Relaxed crystal structures

CdIn4As4Se (Cm), relaxed in r2SCAN:
{"group": "Cm", "cell": {"a": 14.353, "b": 4.317, "c": 10.606, "beta": 119.51}, "sites": [["Cd", "2a", 0, 0, 0], ["In", "2a", 0.8085, 0, 0.2028], ["In", "2a", 0.6056, 0, 0.4142], ["In", "2a", 0.4075, 0, 0.6078], ["In", "2a", 0.2022, 0, 0.8065], ["Se", "2a", 0.6086, 0, 0.1634], ["As", "2a", 0.4037, 0, 0.3545], ["As", "2a", 0.207, 0, 0.558], ["As", "2a", 0.0041, 0, 0.7557], ["As", "2a", 0.8028, 0, 0.9534]]}
